Relaxed point defects in TaGe (P213)

Each is one defect in a periodic cell, named by the atoms that it adds and removes. Nearby atoms may have rearranged, and its site needn't be the most stable one. Unless it was free, the lattice is the bulk crystal's, which may come from another functional.

P in place of one Ta atom (Ge32PTa31), relaxed in r2SCAN:
64
Lattice="10.2172 0 0 0 10.2172 0 0 0 10.2172" pbc="T T T"
Ge 3.035 4.602 0.528
Ge 8.131 4.645 0.524
Ge 8.023 9.597 0.545
Ge 3.171 9.673 0.471
Ta 5.703 0.592 0.593
Ta 0.565 5.712 0.611
Ta 5.66 5.684 0.591
Ta 4.5 3.089 2.025
Ta 9.619 3.216 2.041
Ta 4.558 8.21 2.034
Ta 9.671 8.21 2.036
Ge 1.916 2.008 2.094
Ge 7.198 2.075 2.071
Ge 2.07 7.188 2.083
Ge 7.18 7.169 2.082
Ge 9.827 0.541 2.979
Ge 4.625 0.49 3.062
Ta 2.01 4.54 3.146
Ta 7.125 4.555 3.142
Ge 4.625 5.586 3.074
Ge 9.749 5.625 3.095
Ta 7.114 9.682 3.113
Ta 2.007 9.642 3.17
Ta 3.139 2.012 4.545
Ta 8.267 1.979 4.543
Ge 0.505 3.065 4.641
Ge 5.633 3.053 4.636
Ta 3.15 7.111 4.56
Ta 8.244 7.105 4.558
Ge 0.522 8.163 4.649
Ge 5.631 8.171 4.633
Ta 0.599 0.572 5.646
Ge 3.067 4.624 5.612
Ge 8.174 4.614 5.635
Ge 3.081 9.732 5.602
Ge 8.182 9.711 5.562
Ta 5.689 0.569 5.694
Ta 0.581 5.678 5.702
Ta 5.683 5.681 5.692
Ge 2.076 2.086 7.142
Ta 4.544 3.131 7.109
Ta 9.677 3.118 7.131
Ta 4.562 8.244 7.126
Ta 9.657 8.221 7.087
Ge 7.16 2.083 7.187
Ge 2.092 7.16 7.171
Ge 7.178 7.168 7.195
Ge 9.583 0.509 7.935
Ge 4.607 0.532 8.177
Ta 1.992 4.532 8.239
Ge 4.62 5.604 8.185
Ge 9.727 5.601 8.178
Ta 1.971 9.662 8.193
Ta 7.095 4.53 8.271
Ta 7.091 9.66 8.254
Ge 0.525 8.06 9.629
Ta 3 1.883 9.726
Ta 8.255 1.976 9.667
Ta 3.109 7.092 9.676
Ta 8.259 7.113 9.671
Ge 5.591 8.158 9.744
Ge 5.553 3.047 9.756
Ge 0.433 3.148 9.789
P 0.61 0.596 10.001

P in place of one Ge atom (Ge31PTa32), relaxed in r2SCAN:
64
Lattice="10.2172 0 0 0 10.2172 0 0 0 10.2172" pbc="T T T"
Ge 3.057 4.642 0.482
Ge 8.166 4.602 0.51
Ge 3.064 9.696 0.482
Ge 8.178 9.726 0.493
Ta 0.609 0.609 0.609
Ta 5.682 0.559 0.568
Ta 0.568 5.682 0.559
Ta 5.68 5.669 0.572
Ta 4.488 3.087 1.971
Ta 9.706 3.096 1.987
Ta 4.55 8.216 1.993
Ta 9.65 8.225 1.992
P 2.068 2.068 2.068
Ge 7.168 2.065 2.062
Ge 2.062 7.168 2.065
Ge 7.172 7.162 2.062
Ge 4.605 5.582 3.045
Ge 9.726 5.596 3.046
Ge 4.642 0.482 3.057
Ge 9.696 0.482 3.064
Ta 1.971 4.488 3.087
Ta 7.095 4.538 3.129
Ta 7.103 9.646 3.118
Ta 1.987 9.706 3.096
Ta 3.087 1.971 4.488
Ta 8.216 1.993 4.55
Ta 3.129 7.095 4.538
Ta 8.239 7.095 4.543
Ge 5.582 3.045 4.605
Ge 0.482 3.057 4.642
Ge 0.51 8.166 4.602
Ge 5.608 8.156 4.615
Ge 3.045 4.605 5.582
Ge 8.156 4.615 5.608
Ge 3.046 9.726 5.596
Ge 8.149 9.723 5.613
Ta 0.559 0.568 5.682
Ta 5.669 0.572 5.68
Ta 0.572 5.68 5.669
Ta 5.67 5.67 5.67
Ta 4.538 3.129 7.095
Ta 9.646 3.118 7.103
Ta 4.543 8.239 7.095
Ta 9.657 8.235 7.093
Ge 2.065 2.062 7.168
Ge 7.162 2.062 7.172
Ge 2.062 7.172 7.162
Ge 7.168 7.168 7.168
Ge 9.723 5.613 8.149
Ge 4.602 0.51 8.166
Ge 9.726 0.493 8.178
Ta 1.993 4.55 8.216
Ta 7.095 4.543 8.239
Ge 4.615 5.608 8.156
Ta 1.992 9.65 8.225
Ta 7.093 9.657 8.235
Ta 3.118 7.103 9.646
Ta 3.096 1.987 9.706
Ta 8.225 1.992 9.65
Ge 5.596 3.046 9.726
Ge 0.482 3.064 9.696
Ta 8.235 7.093 9.657
Ge 5.613 8.149 9.723
Ge 0.493 8.178 9.726

One Ta vacancy (Ge32Ta31), relaxed in r2SCAN:
63
Lattice="10.2172 0 0 0 10.2172 0 0 0 10.2172" pbc="T T T"
Ge 3.033 4.605 0.493
Ge 8.153 4.667 0.494
Ge 8.188 9.734 0.517
Ge 2.953 9.802 0.504
Ta 5.684 0.568 0.563
Ta 0.563 5.684 0.568
Ta 5.666 5.684 0.568
Ge 1.939 1.939 1.939
Ge 7.178 2.065 2.048
Ta 4.498 3.106 2.002
Ta 9.627 3.165 1.974
Ta 9.649 8.182 2.039
Ta 4.504 8.252 1.967
Ge 2.048 7.178 2.065
Ge 7.146 7.202 2.057
Ge 4.605 0.493 3.033
Ge 9.802 0.504 2.953
Ge 4.604 5.611 3.049
Ta 2.002 4.498 3.106
Ta 7.099 4.563 3.116
Ge 9.733 5.585 3.067
Ta 7.11 9.684 3.126
Ta 1.974 9.627 3.165
Ta 3.106 2.002 4.498
Ta 8.252 1.967 4.504
Ta 8.23 7.102 4.535
Ge 0.493 3.033 4.605
Ge 5.611 3.049 4.604
Ta 3.116 7.099 4.563
Ge 5.599 8.165 4.598
Ge 0.494 8.153 4.667
Ge 3.049 4.604 5.611
Ge 8.165 4.598 5.599
Ge 3.067 9.733 5.585
Ge 8.184 9.727 5.598
Ta 0.568 0.563 5.684
Ta 5.684 0.568 5.666
Ta 0.568 5.666 5.684
Ta 5.677 5.677 5.677
Ge 7.202 2.057 7.146
Ta 4.563 3.116 7.099
Ta 9.684 3.126 7.11
Ta 4.535 8.23 7.102
Ta 9.665 8.252 7.135
Ge 2.065 2.048 7.178
Ge 2.057 7.146 7.202
Ge 7.175 7.175 7.175
Ge 4.667 0.494 8.153
Ge 9.734 0.517 8.188
Ta 7.102 4.535 8.23
Ge 4.598 5.599 8.165
Ge 9.727 5.598 8.184
Ta 2.039 9.649 8.182
Ta 1.967 4.504 8.252
Ta 7.135 9.665 8.252
Ta 3.165 1.974 9.627
Ta 8.182 2.039 9.649
Ge 5.585 3.067 9.733
Ta 3.126 7.11 9.684
Ta 8.252 7.135 9.665
Ge 0.517 8.188 9.734
Ge 5.598 8.184 9.727
Ge 0.504 2.953 9.802
